Relaxed structures from a DFT study of an O vacancy near the interface of amorphous Al2O3 on ZnO(11-20)

They can include metastable forms and reference structures, such as a clean host or a free molecule. Learned potentials proposed many of the starting structures, and made any amorphous part.

A reaction's end (Al50H2O138Zn64), relaxed in HSE06:
254
Lattice="11.2082 0 0 0 10.4233 0 0 0 24.4161" pbc="T T T"
Zn 7.515 2.68 0.266
O 3.929 7.149 0.508
O 9.665 1.727 0.607
Zn 3.828 5.145 0.613
O 7.551 10.036 0.579
Zn 9.542 10.195 0.594
O 7.55 4.583 0.717
O 3.768 2.063 0.833
Zn 1.852 2.609 0.795
O 1.866 4.614 0.757
O 9.474 7.264 0.849
Zn 1.988 7.907 0.779
Zn 7.636 7.91 0.811
O 1.986 9.804 0.812
Zn 3.732 0.056 0.913
Zn 9.304 5.23 0.928
O 6.708 2.067 2.197
Zn 4.825 7.798 2.245
Zn 6.716 0.114 2.288
Zn 10.345 2.516 2.271
O 4.723 4.633 2.282
Zn 6.631 5.19 2.256
O 6.676 7.189 2.339
O 4.862 9.788 2.323
O 10.379 9.763 2.341
O 1.036 1.962 2.398
Zn 4.866 2.667 2.385
O 10.404 4.513 2.368
O 1.121 7.17 2.432
Zn 10.481 7.81 2.431
Zn 1.027 10.397 2.355
Zn 1.029 5.219 2.471
O 3.901 1.957 3.944
O 9.467 1.952 3.935
Zn 7.606 2.61 3.856
O 7.581 4.581 3.913
Zn 3.867 5.218 3.95
O 3.906 7.194 3.888
Zn 7.619 7.796 3.946
O 7.606 9.783 3.884
Zn 2.024 2.563 3.99
O 2.019 4.544 4.004
Zn 9.452 5.16 3.989
O 9.483 7.141 3.988
Zn 2.046 7.827 4.021
O 2.027 9.797 3.98
Zn 3.901 10.395 3.952
Zn 9.471 10.399 3.954
O 6.705 1.945 5.509
Zn 10.427 2.554 5.546
O 4.81 4.553 5.549
Zn 6.681 5.178 5.539
Zn 4.833 7.78 5.535
Zn 6.704 10.389 5.53
O 1.092 1.941 5.608
Zn 4.84 2.572 5.563
O 10.429 4.531 5.576
Zn 1.082 5.166 5.623
O 1.098 7.146 5.61
O 6.692 7.155 5.554
Zn 10.438 7.77 5.583
O 4.838 9.757 5.552
O 10.43 9.752 5.56
Zn 1.087 10.386 5.593
Zn 7.649 2.526 7.139
O 7.635 4.503 7.123
O 3.888 7.132 7.141
O 7.654 9.74 7.13
O 3.912 1.922 7.174
O 9.524 1.91 7.184
Zn 2.045 2.551 7.219
O 2.025 4.528 7.228
Zn 9.498 5.133 7.203
Zn 3.89 5.154 7.184
O 9.51 7.113 7.186
Zn 2.024 7.758 7.234
Zn 7.651 7.762 7.163
O 2.036 9.738 7.193
Zn 3.906 10.365 7.171
Zn 9.516 10.356 7.198
Zn 6.689 5.142 8.721
O 6.714 7.11 8.746
Zn 4.855 7.737 8.745
O 6.753 1.86 8.777
Zn 4.893 2.517 8.775
Zn 10.467 2.507 8.794
O 4.825 4.497 8.793
O 10.45 4.485 8.809
Zn 10.42 7.733 8.801
O 4.861 9.718 8.764
O 10.46 9.715 8.815
Zn 6.743 10.296 8.784
Zn 1.11 10.365 8.807
O 1.142 1.923 8.866
Zn 1.105 5.125 8.864
O 1.087 7.11 8.857
O 7.648 4.455 10.273
O 3.902 7.091 10.339
O 9.578 1.821 10.439
O 3.996 1.893 10.403
Zn 7.702 2.502 10.368
Zn 3.909 5.117 10.423
Zn 9.495 5.084 10.418
O 9.485 7.074 10.4
Zn 2.074 7.744 10.427
O 7.697 9.596 10.357
O 2.06 9.711 10.382
Zn 3.938 10.32 10.387
Zn 2.139 2.527 10.466
O 2.024 4.517 10.496
Zn 7.504 7.58 10.535
Zn 9.54 10.246 10.471
Zn 5.124 7.543 11.849
Zn 10.66 2.422 11.945
Zn 6.792 5.32 11.874
O 4.954 9.644 11.95
O 6.785 1.793 12.036
O 10.478 4.39 12.038
Zn 10.434 7.612 12.001
Zn 6.818 10.192 12.011
O 1.311 1.808 12.142
Zn 4.893 2.511 12.058
O 4.898 4.506 12.076
Zn 1.237 10.263 12.094
Zn 1.143 5.113 12.208
O 1.192 7.191 12.205
O 10.524 9.626 12.151
O 7.915 4.157 13.035
O 9.045 6.535 13.152
O 2.66 9.454 13.212
O 3.78 6.802 13.296
O 8.057 9.376 13.29
O 9.283 1.548 13.431
O 3.746 1.601 13.375
Al 7.718 2.474 13.397
O 2.468 4.213 13.407
Al 9.55 4.857 13.547
Al 2.321 7.781 13.515
Al 4.184 10.309 13.487
Al 4.028 5.056 13.584
Al 9.671 10.073 13.742
Al 2.204 2.421 13.762
H 6.147 7.537 13.846
Al 8.244 7.796 14.02
H 5.992 8.224 14.173
O 0.577 2.949 14.302
O 0.169 5.615 14.267
O 5.515 9.994 14.544
O 11.079 0.338 14.606
O 9.922 8.367 14.679
Al 10.407 2.058 14.788
O 4.938 4.21 14.84
O 6.855 1.982 14.854
O 9.466 3.771 14.986
O 1.349 8.173 15.026
Al 11.162 7.103 15.124
Al 1.307 4.43 15.211
Al 6.808 0.259 15.454
O 2.796 5.608 15.644
O 2.382 0.431 15.731
O 7.745 7.519 15.686
Al 0.989 9.887 15.66
O 2.486 3.04 15.772
O 8.581 10.248 15.758
Al 6.155 3.241 15.943
Al 3.785 4.171 16.233
O 6.868 4.905 16.286
O 5.063 7.692 16.425
Al 9.209 8.275 16.444
Al 6.46 6.606 16.547
O 10.189 2.006 16.555
Al 9.938 3.76 16.685
O 0.304 4.541 16.731
O 10.395 6.909 16.666
Al 3.149 1.533 16.876
O 4.637 2.682 16.898
Al 3.474 6.737 17.018
O 6.328 0.067 17.131
Al 9.553 0.49 17.113
O 10.958 9.724 17.11
O 7.242 2.752 17.356
O 4.482 5.325 17.517
O 1.755 6.77 17.708
Al 5.011 9.129 17.673
O 3.907 0.073 17.845
Al 7.375 4.563 17.969
Al 0.194 5.941 17.963
O 9.158 4.443 18.125
O 8.899 8.714 18.103
O 7.13 6.504 18.195
Al 7.013 1.272 18.258
O 2.119 1.602 18.443
O 3.793 7.947 18.414
O 8.7 0.818 18.61
Al 10.825 8.979 18.828
O 2.756 4.117 18.957
Al 7.564 8.007 19.015
Al 4.472 4.46 19.07
Al 2.245 7.672 19.129
Al 2.75 0.088 19.154
Al 1.306 3.027 19.179
O 10.745 7.225 19.199
O 6.126 9.053 19.179
O 1.475 9.253 19.205
O 6.215 4.094 19.264
O 0.345 4.69 19.307
O 10.856 2.342 19.419
Al 9.948 3.922 19.712
O 6.286 1.431 19.947
Al 9.666 1.255 20.153
O 10.307 9.931 20.244
O 8.621 2.769 20.316
O 2.145 6.638 20.481
Al 5.685 10.219 20.46
Al 6.949 3.097 20.555
O 8.153 7.661 20.614
O 3.866 10.264 20.624
Al 2.349 4.804 20.712
Al 9.813 6.897 20.683
O 4.192 4.735 20.815
O 1.724 3.057 20.941
O 9.486 5.178 20.926
O 6.87 4.35 21.825
O 11.014 7.593 21.805
O 6.61 9.616 21.842
O 1.362 0.134 22.03
O 10.13 1.165 22.009
Al 10.853 9.913 21.977
Al 5.287 5.055 22.132
Al 1.592 7.088 22.146
Al 1.629 1.934 22.229
O 5.452 6.809 22.178
Al 7.095 7.735 22.171
Al 3.122 10.087 22.319
O 1.849 5.283 22.391
Al 8.647 4.902 22.522
O 2.924 8.255 22.529
O 3.293 1.543 22.706
O 8.455 6.723 22.859
O 8.777 3.27 23.126
Al 10.12 2.257 23.404
Al 4.562 7.906 23.406
O 0.676 2.707 23.534
O 4.62 4.134 23.509
O 10.147 9.197 23.451
O 6.11 1.546 23.624
O 10.318 5.284 23.607
Al 10.218 7.337 23.57
O 4.5 9.788 23.559
Al 6.346 10.139 23.6
Al 4.541 2.361 23.664
Al 0.856 5.107 23.793
O 6.37 8.232 23.823
O 0.869 6.984 23.928

A reaction's end (Al50H2O138Zn64), relaxed in HSE06:
254
Lattice="11.2082 0 0 0 10.4233 0 0 0 24.4161" pbc="T T T"
Zn 7.513 2.691 0.253
O 3.933 7.154 0.508
O 9.673 1.732 0.596
Zn 3.828 5.15 0.612
O 7.552 10.039 0.571
Zn 9.546 10.2 0.588
O 7.551 4.596 0.704
O 3.772 2.07 0.836
Zn 1.854 2.613 0.789
O 1.862 4.617 0.751
O 9.473 7.271 0.838
Zn 1.989 7.908 0.771
Zn 7.634 7.912 0.79
O 1.993 9.805 0.817
Zn 3.738 0.061 0.918
Zn 9.307 5.236 0.925
O 6.715 2.073 2.192
Zn 6.636 5.194 2.249
Zn 6.724 0.119 2.282
Zn 10.351 2.517 2.264
O 4.726 4.639 2.283
O 6.681 7.194 2.325
Zn 4.829 7.802 2.25
O 4.869 9.793 2.33
O 10.385 9.768 2.338
O 1.044 1.965 2.397
Zn 4.872 2.671 2.388
O 10.41 4.517 2.362
O 1.129 7.174 2.434
Zn 10.487 7.813 2.419
Zn 1.035 10.399 2.36
Zn 1.037 5.221 2.469
Zn 7.619 2.612 3.85
O 9.482 1.956 3.937
O 7.596 4.584 3.902
O 3.92 7.2 3.905
Zn 7.635 7.802 3.92
O 7.618 9.789 3.879
O 3.912 1.96 3.951
Zn 2.033 2.566 3.99
O 2.03 4.547 4.003
Zn 3.88 5.222 3.957
Zn 9.467 5.162 3.99
O 9.5 7.146 3.988
Zn 2.058 7.83 4.022
O 2.035 9.801 3.988
Zn 3.912 10.397 3.962
Zn 9.486 10.401 3.96
O 6.719 1.95 5.505
Zn 6.699 5.177 5.529
O 6.709 7.155 5.525
Zn 6.717 10.394 5.523
O 1.107 1.944 5.615
Zn 4.852 2.575 5.571
Zn 10.441 2.555 5.551
O 10.448 4.535 5.576
O 4.825 4.559 5.56
Zn 1.103 5.167 5.63
O 1.126 7.149 5.625
Zn 4.849 7.781 5.557
Zn 10.465 7.771 5.581
O 4.85 9.76 5.567
O 10.443 9.754 5.569
Zn 1.102 10.389 5.606
Zn 7.669 2.527 7.133
O 7.663 4.504 7.11
Zn 7.688 7.767 7.103
O 7.67 9.743 7.125
O 3.932 1.927 7.188
O 9.542 1.909 7.193
Zn 2.061 2.549 7.231
O 2.053 4.528 7.232
Zn 9.527 5.133 7.212
Zn 3.916 5.16 7.201
O 3.929 7.139 7.188
O 9.549 7.118 7.198
Zn 2.066 7.764 7.243
O 2.05 9.744 7.21
Zn 3.922 10.367 7.19
Zn 9.538 10.353 7.219
Zn 6.72 5.129 8.71
O 6.734 7.103 8.673
O 6.753 1.866 8.763
Zn 4.894 2.533 8.797
Zn 10.491 2.498 8.81
O 4.846 4.519 8.828
O 10.489 4.479 8.81
Zn 4.874 7.735 8.821
Zn 10.517 7.73 8.795
O 4.865 9.716 8.793
O 10.476 9.708 8.841
Zn 6.741 10.31 8.764
Zn 1.13 10.362 8.837
O 1.166 1.921 8.88
Zn 1.142 5.117 8.876
O 1.174 7.104 8.885
O 7.703 4.406 10.237
Zn 7.712 7.651 10.282
O 7.706 9.619 10.342
O 9.602 1.802 10.446
O 3.997 1.901 10.419
Zn 7.732 2.449 10.355
Zn 9.547 5.052 10.439
O 9.578 7.047 10.383
O 2.055 9.701 10.421
Zn 3.924 10.328 10.41
Zn 2.13 2.524 10.506
O 2.053 4.524 10.517
Zn 3.926 5.151 10.456
O 4.001 7.13 10.489
Zn 2.117 7.733 10.494
Zn 9.579 10.232 10.53
H 6.643 6.758 11.283
Zn 6.823 5.104 11.867
O 6.784 1.798 12.033
Zn 10.627 2.387 12.015
O 4.946 9.672 11.978
Zn 6.821 10.197 12.029
Zn 4.883 2.492 12.086
O 10.481 4.37 12.072
O 4.915 4.521 12.11
Zn 10.371 7.598 12.092
Zn 1.184 10.235 12.143
O 1.291 1.785 12.16
Zn 1.135 5.099 12.229
O 1.16 7.169 12.235
Zn 4.989 7.677 12.186
O 10.488 9.589 12.216
O 7.94 4.118 13.07
O 9.004 6.513 13.16
O 8.021 9.276 13.235
O 2.648 9.415 13.219
O 9.267 1.525 13.434
O 3.719 1.599 13.38
Al 7.719 2.44 13.423
O 2.446 4.177 13.413
O 3.683 6.758 13.391
H 6.279 7.235 13.415
Al 4.143 10.313 13.537
Al 9.563 4.848 13.602
Al 3.995 5.022 13.614
Al 2.251 7.764 13.566
Al 2.171 2.393 13.789
Al 7.846 7.647 13.875
Al 9.574 9.962 13.884
O 0.542 2.899 14.341
O 0.139 5.579 14.314
O 11.055 0.281 14.622
O 5.476 10.005 14.556
O 6.791 1.997 14.845
Al 10.369 1.985 14.825
O 9.882 8.31 14.779
O 4.896 4.201 14.873
O 9.457 3.738 15.034
O 1.322 8.145 15.078
Al 11.127 7.08 15.156
Al 1.261 4.377 15.262
Al 6.767 0.268 15.435
O 7.589 7.428 15.612
O 8.542 10.329 15.605
O 2.382 0.404 15.71
O 2.725 5.56 15.703
Al 0.965 9.875 15.699
O 2.477 2.998 15.774
Al 6.128 3.23 15.963
Al 3.748 4.154 16.267
O 6.838 4.875 16.292
O 4.971 7.693 16.389
Al 9.072 7.973 16.392
Al 6.322 6.548 16.535
O 10.125 1.904 16.586
Al 9.925 3.66 16.736
O 10.337 6.748 16.677
O 0.309 4.435 16.814
Al 3.134 1.512 16.868
O 4.614 2.684 16.941
Al 3.427 6.738 17.013
O 6.326 0.066 17.121
Al 9.477 0.321 17.1
O 11.03 9.745 17.177
O 7.234 2.747 17.364
O 4.498 5.352 17.504
Al 4.995 9.122 17.648
O 1.718 6.793 17.731
O 3.895 0.062 17.839
O 8.8 8.761 17.913
Al 7.378 4.563 17.96
Al 0.177 5.908 17.989
O 9.155 4.431 18.146
O 7.122 6.525 18.148
Al 7.005 1.266 18.255
O 2.116 1.596 18.443
O 3.807 7.924 18.427
O 8.675 0.784 18.618
Al 10.953 9.01 18.842
O 2.746 4.133 18.914
Al 7.551 8.041 18.955
Al 4.469 4.464 19.056
Al 2.774 0.108 19.173
Al 1.299 3.031 19.153
O 10.698 7.267 19.169
Al 2.278 7.665 19.15
O 6.108 9.068 19.166
O 6.215 4.117 19.261
O 1.53 9.251 19.267
O 10.847 2.365 19.405
O 0.353 4.716 19.375
Al 9.94 3.932 19.735
O 6.272 1.446 19.942
Al 9.66 1.258 20.121
O 10.326 9.936 20.222
O 8.616 2.769 20.32
Al 6.944 3.105 20.544
O 2.145 6.637 20.491
Al 5.686 10.23 20.451
O 8.14 7.699 20.563
O 3.875 10.282 20.637
Al 2.32 4.803 20.692
Al 9.79 6.926 20.667
O 4.172 4.73 20.799
O 1.739 3.044 20.913
O 9.459 5.203 20.917
O 6.858 4.355 21.822
O 11.011 7.599 21.791
O 6.611 9.628 21.834
O 1.362 0.144 22.032
O 10.127 1.17 21.992
Al 10.854 9.923 21.967
Al 5.27 5.061 22.114
Al 1.586 7.086 22.148
Al 7.085 7.753 22.138
Al 1.629 1.945 22.22
O 5.443 6.817 22.16
Al 3.119 10.094 22.326
O 1.83 5.274 22.381
Al 8.632 4.918 22.514
O 2.918 8.259 22.531
O 3.287 1.551 22.716
O 8.452 6.75 22.824
O 8.775 3.282 23.118
Al 10.115 2.262 23.387
Al 4.561 7.909 23.401
O 10.152 9.205 23.442
O 0.671 2.73 23.519
O 4.613 4.144 23.502
O 6.108 1.553 23.624
O 10.306 5.299 23.597
Al 10.216 7.344 23.556
O 4.499 9.793 23.561
Al 6.345 10.145 23.594
Al 4.54 2.37 23.664
Al 0.844 5.096 23.784
O 6.369 8.237 23.805
O 0.866 6.983 23.922

A reaction's end (Al50O138Zn64), relaxed in HSE06:
252
Lattice="11.2082 0 0 0 10.4233 0 0 0 24.4161" pbc="T T T"
Zn 7.538 2.715 0.256
O 3.944 7.178 0.495
O 9.679 1.76 0.566
Zn 3.838 5.175 0.604
O 7.561 10.062 0.581
Zn 9.557 10.223 0.574
O 1.87 4.638 0.735
O 7.563 4.618 0.701
O 3.785 2.1 0.83
Zn 1.866 2.642 0.781
O 9.479 7.296 0.811
Zn 1.994 7.927 0.765
Zn 7.638 7.94 0.807
O 1.999 9.828 0.798
Zn 3.741 0.09 0.923
Zn 9.319 5.265 0.908
O 6.722 2.094 2.189
Zn 6.727 0.14 2.298
Zn 10.35 2.536 2.253
O 10.407 4.537 2.349
O 4.732 4.662 2.273
Zn 6.645 5.211 2.254
O 6.686 7.214 2.335
Zn 4.832 7.82 2.253
O 4.871 9.812 2.325
O 10.382 9.788 2.325
Zn 1.035 10.413 2.347
O 1.042 1.982 2.372
Zn 4.88 2.694 2.392
O 1.124 7.196 2.417
Zn 10.478 7.832 2.414
Zn 1.035 5.242 2.457
O 3.904 1.975 3.937
O 9.477 1.97 3.919
Zn 7.614 2.628 3.861
O 7.586 4.601 3.915
O 3.91 7.213 3.891
O 7.611 9.8 3.889
Zn 2.024 2.579 3.981
O 2.019 4.562 3.992
Zn 3.873 5.235 3.95
Zn 9.461 5.175 3.988
O 9.49 7.159 3.975
Zn 2.046 7.841 4.021
Zn 7.622 7.811 3.958
O 2.025 9.814 3.976
Zn 3.903 10.411 3.959
Zn 9.479 10.414 3.956
O 6.708 1.957 5.505
Zn 10.427 2.563 5.548
O 4.813 4.567 5.549
Zn 6.705 10.397 5.543
O 1.094 1.952 5.597
Zn 4.84 2.584 5.566
O 10.429 4.543 5.578
Zn 1.085 5.175 5.624
Zn 6.688 5.188 5.553
O 1.101 7.157 5.61
O 6.698 7.168 5.567
Zn 4.833 7.789 5.553
Zn 10.437 7.779 5.588
O 4.836 9.768 5.555
O 10.424 9.763 5.566
Zn 1.084 10.395 5.601
Zn 7.649 2.534 7.144
O 7.637 4.514 7.14
O 7.645 9.743 7.144
O 3.908 1.928 7.168
O 9.524 1.915 7.179
Zn 2.038 2.553 7.224
O 2.025 4.533 7.229
Zn 9.505 5.136 7.223
Zn 3.893 5.159 7.194
O 3.894 7.139 7.162
O 9.512 7.118 7.189
Zn 2.025 7.76 7.247
Zn 7.647 7.763 7.195
O 2.023 9.743 7.203
Zn 3.896 10.369 7.178
Zn 9.511 10.357 7.221
O 6.745 1.871 8.772
Zn 4.882 2.519 8.778
Zn 10.461 2.502 8.808
O 4.832 4.5 8.799
O 10.447 4.484 8.834
Zn 6.702 5.138 8.758
O 6.715 7.11 8.788
Zn 4.852 7.737 8.787
Zn 10.428 7.729 8.814
O 4.845 9.717 8.767
O 10.438 9.711 8.843
Zn 6.729 10.304 8.802
Zn 1.091 10.355 8.831
O 1.136 1.916 8.863
Zn 1.106 5.119 8.877
O 1.101 7.106 8.874
O 7.643 4.467 10.328
O 9.565 1.803 10.431
O 3.981 1.885 10.395
Zn 7.7 2.501 10.367
Zn 3.924 5.112 10.435
O 3.932 7.086 10.399
O 9.486 7.063 10.399
O 7.665 9.602 10.373
O 2.02 9.701 10.416
Zn 3.899 10.312 10.386
Zn 2.118 2.505 10.481
O 2.041 4.501 10.498
Zn 9.506 5.071 10.473
Zn 2.092 7.733 10.459
Zn 9.521 10.222 10.531
Zn 7.53 7.603 10.556
O 4.899 9.629 11.936
O 6.785 1.789 12.02
Zn 10.618 2.365 11.981
Zn 6.814 5.325 11.961
Zn 5.115 7.55 11.97
Zn 10.45 7.606 12.004
Zn 4.89 2.478 12.053
O 10.509 4.341 12.072
O 4.9 4.483 12.094
Zn 6.767 10.17 12.051
O 1.288 1.793 12.155
Zn 1.148 5.082 12.201
O 1.196 7.142 12.219
O 10.476 9.59 12.221
Zn 1.17 10.236 12.15
O 7.952 4.164 13.096
O 9.165 6.485 13.117
O 8.025 9.258 13.225
O 2.614 9.419 13.245
O 3.717 1.591 13.357
O 9.282 1.56 13.405
Al 7.719 2.474 13.383
O 2.444 4.207 13.449
O 3.756 6.786 13.361
Al 4.136 10.289 13.482
Al 9.62 4.81 13.613
Al 4.02 5.039 13.573
Al 2.273 7.748 13.559
Al 2.177 2.393 13.765
Al 8.248 7.694 13.949
Al 9.55 10.016 13.889
O 0.566 2.879 14.375
O 0.152 5.581 14.364
O 5.504 10.023 14.473
O 11.066 0.256 14.603
O 6.74 2.031 14.776
Al 10.374 1.96 14.833
O 4.926 4.29 14.89
O 9.741 8.269 14.865
O 9.503 3.72 15.072
O 1.268 8.131 15.057
Al 1.302 4.389 15.241
Al 11.047 7.094 15.189
Al 6.782 0.298 15.36
O 7.479 7.196 15.414
O 8.553 0.063 15.502
O 2.413 0.411 15.714
O 2.741 5.597 15.743
Al 0.998 9.878 15.684
O 2.534 3.016 15.758
Al 6.099 3.215 15.919
Al 3.762 4.206 16.271
O 4.95 7.721 16.348
O 6.862 4.797 16.41
Al 6.226 6.463 16.534
O 10.182 1.849 16.608
Al 10.072 3.604 16.741
O 10.278 6.612 16.705
Al 8.76 7.523 16.655
Al 3.144 1.547 16.85
O 0.425 4.409 16.857
O 4.627 2.76 16.977
Al 3.44 6.795 16.998
O 6.353 10.401 17.041
Al 9.489 0.202 17.06
O 11.149 9.777 17.185
O 7.211 2.548 17.296
O 4.605 5.45 17.488
Al 5.025 9.149 17.604
O 1.748 6.874 17.743
O 3.947 0.11 17.838
O 8.874 8.892 17.766
Al 7.479 4.175 17.906
O 7.38 6.902 17.872
Al 0.242 5.926 17.996
O 9.205 4.333 18.119
Al 7.003 1.119 18.261
O 2.161 1.642 18.435
O 3.888 7.951 18.444
O 8.692 0.755 18.624
Al 11.072 9.053 18.823
O 2.801 4.201 18.857
Al 7.645 8.3 18.934
Al 4.54 4.476 19.006
Al 1.345 3.083 19.121
O 10.713 7.318 19.135
Al 2.827 0.165 19.173
O 6.302 4.131 19.22
Al 2.363 7.709 19.171
O 6.156 9.22 19.168
O 1.616 9.287 19.302
O 10.9 2.396 19.419
O 0.39 4.755 19.385
Al 9.986 3.95 19.741
O 6.29 1.482 19.948
Al 9.697 1.272 20.087
O 10.388 9.958 20.195
O 8.646 2.791 20.29
O 2.199 6.661 20.488
O 8.17 7.788 20.519
Al 5.689 10.299 20.5
Al 6.98 3.12 20.554
Al 9.806 6.976 20.64
Al 2.389 4.836 20.677
O 3.894 10.336 20.656
O 4.243 4.742 20.753
O 1.822 3.081 20.876
O 9.47 5.247 20.876
O 6.885 4.391 21.8
O 11.04 7.623 21.767
O 6.635 9.668 21.847
O 1.378 0.196 22.032
O 10.128 1.189 21.968
Al 10.88 9.956 21.952
Al 5.301 5.094 22.101
O 5.462 6.854 22.138
Al 1.61 7.109 22.142
Al 7.104 7.799 22.123
Al 1.661 1.997 22.197
Al 3.126 10.131 22.341
O 1.87 5.294 22.365
Al 8.664 4.956 22.487
O 2.934 8.294 22.521
O 3.305 1.59 22.719
O 8.478 6.791 22.769
O 8.79 3.316 23.086
Al 10.124 2.289 23.358
Al 4.578 7.939 23.396
O 10.174 9.232 23.423
O 0.677 2.789 23.476
O 4.632 4.178 23.483
Al 10.238 7.372 23.535
O 6.128 1.583 23.617
O 10.317 5.331 23.566
O 4.516 9.822 23.562
Al 6.36 10.172 23.61
Al 4.561 2.404 23.665
Al 0.858 5.099 23.755
O 6.388 8.258 23.8
O 0.885 6.998 23.902
